Tetragonal BaSrBiCl from first principles

BaSrBiCl was built from BaPbAsCl (Pmm2; itself a randomly generated crystal) by replacing Pb by Sr, then replacing As by Bi.

Our DFT code relaxed the cell in PBEsol, with our DFT code's soft PAW datasets, plane waves to 420 eV, Gaussian smearing of 0.1 eV. A copy was also relaxed with the machine-learned potential PET-OMat-S, r2SCAN (our DFT code) and BLYP (VASP).

Computing times, on virtual CPUs of a shared Intel Xeon (Granite Rapids) server
Method | k-points | One run
PBEsol (our DFT code) | 8×6×8 | 14 s on 1 CPU
BLYP (VASP) | 8×6×8 | not given
r2SCAN (our DFT code) | 8×6×8 | 62 s on 1 CPU
PET-OMat-S | n/a | under 1 s on 1 CPU
One run is the wall time to compute the 4-atom cell from scratch, at fixed geometry with those k-points, plus any analysis of its bands, orbitals and charges, which differs between methods.

{"space_group": "P4/mmm (No. 123)", "abc_angstrom": [4.665, 4.665, 6.731], "angles": [90, 90, 90], "sites": [["Cl", "1c", 0.5, 0.5, 0], ["Bi", "1b", 0, 0, 0.5], ["Ba", "1a", 0, 0, 0], ["Sr", "1d", 0.5, 0.5, 0.5]]}

Property | PBEsol | PET-OMat-S | r2SCAN | BLYP
Formation energy (eV/atom) | −1.520 | −1.522 | −1.758 | −1.570
Volume per atom (Å³) | 36.62 | 39.19 | 38.37 | 41.34
Bulk modulus (GPa) | 29 | 25 | 29 | 23
Shear modulus (GPa) | 16 | 14 | 18 | n/a
Debye temperature from elasticity (K) | 173 | 163 | 182 | n/a
Highest TO phonon at Γ (cm⁻¹) | 126 | 114 | 119 | 102

It has no band gap in PBEsol.

At 0 K, PBEsol finds no imaginary vibration at the zone centre, though PET-OMat-S finds a vibration that is very soft or unstable.